Relaxed structures: Im-3m Li(100) on I4/m Ti5Se4(110)

4 cells of Li(100) on 2 of Ti5Se4(110), with [001] along [001]; the film is strained by +0.3% and −1.7% in the plane and +1.3% along its normal. The learned potential PET-MAD placed the film on the substrate, for up to three pairs of terminations. DFT then relaxed up to 6 Å on each side of the interface, with the rest of the substrate held and the rest of the film rigid, and the same atoms of each slab alone.

The interface (Li28Se16Ti20), relaxed in r2SCAN+rVV10:
64
Lattice="3.4847 0 0 0 13.6585 0 0 0 38.4" pbc="T T F"
Se 3.484 1.457 7.485
Se 1.741 8.286 7.485
Ti 3.483 6.422 7.79
Ti 1.74 13.251 7.79
Se 1.742 4.587 8.232
Se 3.484 11.417 8.232
Ti 1.742 2.245 9.257
Ti 0 9.075 9.257
Ti 0.001 0.012 9.762
Ti 1.743 6.841 9.762
Ti 3.484 4.64 10.167
Ti 1.742 11.469 10.167
Se 3.483 2.273 11.187
Se 1.741 9.102 11.187
Ti 1.742 0.447 11.921
Ti 0 7.276 11.921
Se 1.742 5.36 11.976
Se 0 12.189 11.976
Se 1.743 1.484 14.287
Se 0.001 8.311 14.278
Ti 0.001 13.231 14.341
Ti 1.743 6.389 14.361
Se 1.743 11.424 15.035
Se 0.001 4.579 15.059
Ti 0.001 2.23 16.096
Ti 1.743 9.074 16.065
Ti 1.743 0.007 16.523
Ti 0.001 6.826 16.513
Ti 0.001 11.407 16.93
Ti 1.743 4.566 16.96
Se 1.743 2.245 18.009
Se 0.001 9.069 17.99
Ti 1.743 7.245 18.521
Ti 0.001 0.44 18.641
Se 1.743 12.184 18.724
Se 0.001 5.343 18.781
Li 1.742 9.947 19.863
Li 1.743 2.224 20.597
Li 1.743 5.191 20.635
Li 1.744 12.897 21.04
Li 0 7.676 21.524
Li 0 10.882 22.447
Li 0.001 0.868 22.508
Li 0 3.923 22.631
Li 1.742 6.001 23.788
Li 1.743 9.053 23.865
Li 1.742 12.663 24.079
Li 1.742 2.373 24.236
Li 0 0.69 25.785
Li 0 4.105 25.785
Li 0 7.519 25.785
Li 0 10.934 25.785
Li 1.742 2.402 27.492
Li 1.742 5.816 27.492
Li 1.742 9.231 27.492
Li 1.742 12.646 27.492
Li 0.001 0.701 29.197
Li 0.001 4.116 29.197
Li 0.001 7.531 29.197
Li 0.001 10.945 29.197
Li 1.743 2.411 31.068
Li 1.743 5.826 31.068
Li 1.743 9.24 31.068
Li 1.743 12.655 31.068

The strained slab of Im-3m Li(100) alone (Li28), relaxed in r2SCAN+rVV10:
28
Lattice="3.4847 0 0 0 13.6585 0 0 0 24" pbc="T T F"
Li 1.743 2.447 6.717
Li 1.743 5.862 6.717
Li 1.743 9.276 6.717
Li 1.743 12.691 6.717
Li 0.001 0.737 8.589
Li 0.001 4.152 8.589
Li 0.001 7.566 8.589
Li 0.001 10.981 8.589
Li 1.742 2.438 10.295
Li 1.742 5.853 10.295
Li 1.742 9.267 10.295
Li 1.742 12.682 10.295
Li 0 0.726 12.001
Li 0 4.141 12.001
Li 0 7.556 12.001
Li 0 10.97 12.001
Li 1.742 2.438 13.707
Li 1.742 5.853 13.707
Li 1.742 9.267 13.707
Li 1.742 12.682 13.707
Li 0.001 0.738 15.412
Li 0.001 4.152 15.412
Li 0.001 7.567 15.412
Li 0.001 10.982 15.412
Li 1.743 2.447 17.283
Li 1.743 5.862 17.283
Li 1.743 9.277 17.283
Li 1.743 12.691 17.283
